Relaxed structures: Ti6C5

The outermost plane of Ti on both faces of a (110) film of Ti6C5 was replaced by Zr, Nb or Hf. The film has 22 atoms in its cell. They relaxed, at the in-plane lattice that an earlier step gave it.

A (110) film of Ti6C5, about 9 Å thick, relaxed in PBEsol:
22
Lattice="5.2708 0 0 -0.8829 5.1862 0 0 0 20.9743" pbc="T T F"
Ti 1.777 1.865 6.62
C 0.991 0.097 6.883
Ti 4.455 3.406 7.379
C 3.476 1.5 7.505
Ti 1.744 4.775 8.056
C 0.878 2.78 8.252
Ti -0.001 0.839 8.549
C 3.532 4.128 9.013
Ti 2.555 2.232 9.383
C 1.768 0.289 9.78
Ti 0.018 3.629 10.127
Ti 2.631 4.793 10.848
C 1.763 2.946 11.194
Ti 0.977 1.003 11.591
C 4.388 4.293 11.962
Ti 3.532 2.397 12.425
C 2.653 0.455 12.723
Ti 0.905 3.647 12.919
C 0.056 1.735 13.469
Ti 3.465 5.016 13.595
C 2.54 3.138 14.092
Ti 1.755 1.37 14.354

A (110) film of Ti6C5, about 9 Å thick, relaxed in r2SCAN:
22
Lattice="5.2708 0 0 -0.8829 5.1862 0 0 0 20.9743" pbc="T T F"
Ti 1.781 1.858 6.574
C 0.992 0.095 6.838
Ti 4.453 3.408 7.351
C 3.476 1.501 7.468
Ti 1.741 4.776 8.033
C 0.877 2.778 8.219
Ti -0.004 0.841 8.521
C 3.532 4.128 8.996
Ti 2.55 2.233 9.371
C 1.767 0.289 9.774
Ti 0.014 3.63 10.126
Ti 2.634 4.792 10.848
C 1.764 2.946 11.201
Ti 0.982 1.002 11.604
C 4.387 4.293 11.978
Ti 3.536 2.395 12.454
C 2.655 0.457 12.755
Ti 0.908 3.645 12.941
C 0.056 1.734 13.506
Ti 3.467 5.013 13.623
C 2.539 3.14 14.136
Ti 1.75 1.378 14.401

A (110) film of Ti6C5, about 9 Å thick, with Zr for the outermost Ti, relaxed in PBEsol:
22
Lattice="5.2708 0 0 -0.8829 5.1862 0 0 0 20.7344" pbc="T T F"
Zr 1.764 1.923 6.325
C 0.982 0.04 6.737
Ti 4.444 3.401 7.267
C 3.505 1.488 7.38
Ti 1.743 4.772 7.934
C 0.872 2.778 8.146
Ti 0.003 0.832 8.428
C 3.529 4.128 8.9
Ti 2.548 2.23 9.256
C 1.767 0.29 9.658
Ti 0.016 3.627 10.009
Ti 2.633 4.794 10.725
C 1.765 2.945 11.076
Ti 0.983 1.005 11.478
C 4.39 4.294 11.834
Ti 3.528 2.403 12.307
C 2.66 0.457 12.588
Ti 0.905 3.649 12.801
C 0.026 1.748 13.355
Ti 3.476 5.021 13.467
C 2.549 3.195 13.998
Zr 1.768 1.312 14.409

A (110) film of Ti6C5, about 9 Å thick, with Zr for the outermost Ti, relaxed in r2SCAN:
22
Lattice="5.2708 0 0 -0.8829 5.1862 0 0 0 20.7344" pbc="T T F"
Zr 1.77 1.913 6.27
C 0.986 0.033 6.69
Ti 4.441 3.403 7.241
C 3.507 1.487 7.342
Ti 1.742 4.774 7.911
C 0.871 2.775 8.113
Ti 0 0.835 8.399
C 3.53 4.128 8.885
Ti 2.543 2.231 9.243
C 1.766 0.291 9.652
Ti 0.013 3.628 10.009
Ti 2.636 4.793 10.726
C 1.765 2.944 11.083
Ti 0.989 1.004 11.492
C 4.39 4.293 11.85
Ti 3.532 2.4 12.335
C 2.661 0.46 12.621
Ti 0.907 3.647 12.823
C 0.025 1.748 13.392
Ti 3.479 5.018 13.493
C 2.546 3.202 14.044
Zr 1.762 1.323 14.464

A (110) film of Ti6C5, about 9 Å thick, with Nb for the outermost Ti, spin-polarized, relaxed in PBEsol:
22
Lattice="5.2708 0 0 -0.8829 5.1862 0 0 0 20.7344" pbc="T T F"
Nb 1.78 1.908 6.471
C 0.993 0.121 6.743
Ti 4.44 3.427 7.254
C 3.486 1.49 7.385
Ti 1.756 4.772 7.935
C 0.872 2.791 8.145
Ti -0.005 0.853 8.448
C 3.534 4.135 8.895
Ti 2.556 2.239 9.277
C 1.769 0.29 9.656
Ti 0.019 3.627 9.997
Ti 2.63 4.795 10.738
C 1.763 2.945 11.079
Ti 0.976 0.997 11.457
C 4.385 4.286 11.839
Ti 3.536 2.382 12.286
C 2.66 0.444 12.589
Ti 0.893 3.649 12.8
C 0.046 1.745 13.349
Ti 3.479 4.994 13.48
C 2.539 3.114 13.991
Nb 1.752 1.327 14.263

A (110) film of Ti6C5, about 9 Å thick, with Nb for the outermost Ti, spin-polarized, relaxed in r2SCAN (doubtful):
22
Lattice="5.2708 0 0 -0.8829 5.1862 0 0 0 20.7344" pbc="T T F"
Nb 1.797 1.919 6.427
C 0.984 0.133 6.706
Ti 4.424 3.438 7.213
C 3.48 1.493 7.362
Ti 1.751 4.774 7.901
C 0.871 2.789 8.112
Ti -0.009 0.86 8.415
C 3.532 4.139 8.88
Ti 2.548 2.238 9.264
C 1.764 0.29 9.649
Ti 0.013 3.63 9.993
Ti 2.636 4.791 10.741
C 1.768 2.945 11.086
Ti 0.983 0.997 11.47
C 4.388 4.283 11.855
Ti 3.541 2.375 12.319
C 2.661 0.446 12.623
Ti 0.898 3.647 12.833
C 0.051 1.742 13.372
Ti 3.495 4.983 13.521
C 2.548 3.102 14.028
Nb 1.735 1.316 14.307

A (110) film of Ti6C5, about 9 Å thick, with Hf for the outermost Ti, relaxed in PBEsol:
22
Lattice="5.2708 0 0 -0.8829 5.1862 0 0 0 20.7344" pbc="T T F"
Hf 1.767 1.932 6.362
C 0.983 0.052 6.736
Ti 4.444 3.404 7.26
C 3.502 1.49 7.384
Ti 1.744 4.772 7.931
C 0.873 2.778 8.143
Ti 0.001 0.831 8.424
C 3.532 4.127 8.899
Ti 2.551 2.228 9.262
C 1.768 0.289 9.658
Ti 0.017 3.628 10.009
Ti 2.632 4.794 10.725
C 1.763 2.946 11.076
Ti 0.981 1.007 11.472
C 4.388 4.295 11.836
Ti 3.531 2.404 12.31
C 2.659 0.457 12.591
Ti 0.905 3.65 12.804
C 0.029 1.745 13.35
Ti 3.476 5.017 13.475
C 2.549 3.184 13.998
Hf 1.765 1.303 14.373

A (110) film of Ti6C5, about 9 Å thick, with Hf for the outermost Ti, relaxed in r2SCAN:
22
Lattice="5.2708 0 0 -0.8829 5.1862 0 0 0 20.7344" pbc="T T F"
Hf 1.775 1.924 6.314
C 0.986 0.049 6.693
Ti 4.439 3.409 7.232
C 3.502 1.49 7.35
Ti 1.742 4.774 7.907
C 0.872 2.775 8.107
Ti -0.002 0.835 8.396
C 3.532 4.127 8.883
Ti 2.546 2.229 9.25
C 1.768 0.289 9.652
Ti 0.014 3.629 10.008
Ti 2.635 4.792 10.726
C 1.764 2.946 11.082
Ti 0.985 1.006 11.485
C 4.387 4.294 11.851
Ti 3.534 2.4 12.339
C 2.659 0.46 12.627
Ti 0.907 3.647 12.828
C 0.03 1.745 13.384
Ti 3.48 5.013 13.502
C 2.546 3.186 14.042
Hf 1.756 1.311 14.421
